Relaxed structures: In0.4375Ga0.5625As/In0.3125Al0.6875As on In0.25Ga0.75As(001)

Each layer is strained to the substrate's lattice, and an alloy is one quasirandom cell.

A superlattice of the two layers (Al15As48Ga14In19), relaxed in r2SCAN:
96
Lattice="8.1459 0 0 0 8.1459 0 0 0 35.2397" pbc="T T T"
Ga 4.068 4.106 0.806
In 8.137 4.11 0.817
Ga 4.068 8.112 0.833
In 8.138 8.105 0.78
As 6.023 0.002 2.325
As 5.995 4.073 2.306
As 2.138 4.173 2.272
As 2.112 8.042 2.29
Ga 6.048 2.053 3.721
Ga 2.086 6.093 3.743
Ga 6.057 6.096 3.708
In 2.077 2.046 3.757
As 8.133 6.027 5.045
As 8.022 2.128 5.155
As 4.084 6.11 5.179
As 4.183 2.031 5.289
Ga 4.104 4.105 6.607
Ga 8.096 4.113 6.583
Ga 4.115 8.108 6.615
In 8.102 8.115 6.609
As 2.035 4.076 7.923
As 2.143 0.003 8.017
As 6.091 4.177 8.049
As 5.998 8.043 8.143
In 2.106 2.064 9.585
In 6.053 2.059 9.589
In 2.093 6.087 9.582
Ga 6.051 6.088 9.584
As 8.038 6.116 10.968
As 0.006 2.027 11.087
As 4.181 6.089 11.175
As 4.083 2.048 11.295
Ga 4.118 4.104 12.634
In 8.102 4.11 12.603
Ga 4.116 8.108 12.62
In 8.102 8.105 12.634
As 2.127 4.177 14.024
As 2.146 8.037 14.053
As 6.019 4.073 14.172
As 5.995 8.144 14.197
In 2.09 2.049 15.518
Ga 2.096 6.09 15.514
Ga 6.043 2.051 15.581
Ga 6.053 6.094 15.573
As 0.027 6.107 16.834
As 8.063 2.035 16.944
As 4.045 6.009 17.009
As 4.145 2.135 17.119
In 0.017 4.108 18.508
In 0.019 8.109 18.496
Al 4.061 4.105 18.555
In 4.055 8.111 18.553
As 6.026 4.19 19.994
As 2.123 4.073 20.081
As 6.128 8.041 20.084
As 2.021 0.004 20.172
Al 2.046 2.055 21.519
In 6.105 2.062 21.502
Al 2.046 6.095 21.511
Al 6.104 6.094 21.503
As 4.089 6.109 22.904
As 8.134 6.095 22.893
As 0.095 2.046 23.002
As 3.981 2.038 23.014
Al 4.079 4.104 24.331
Al 8.143 4.101 24.333
Al 4.079 8.116 24.333
Al 8.143 8.114 24.334
As 6.111 4.072 25.736
As 2.039 4.183 25.669
As 2.047 8.038 25.692
As 6.1 0 25.758
In 2.055 2.051 27.158
Al 6.098 2.051 27.162
Al 2.051 6.095 27.158
Al 6.099 6.095 27.155
As 0.013 6.106 28.498
As 8.051 2.036 28.612
As 4.064 6.009 28.558
As 4.175 2.135 28.672
Al 4.074 4.107 30.115
In 4.069 8.112 30.108
In 0.013 4.108 30.168
In 0.015 8.108 30.16
As 5.99 4.186 31.611
As 2.17 4.074 31.678
As 6.089 8.04 31.704
As 2.071 0.004 31.772
Al 2.103 2.057 33.12
In 6.052 2.062 33.123
Al 2.097 6.093 33.111
Al 6.055 6.09 33.119
As 8.141 6.085 34.378
As 0.106 2.055 34.496
As 4.084 6.113 34.599
As 3.976 2.034 34.71
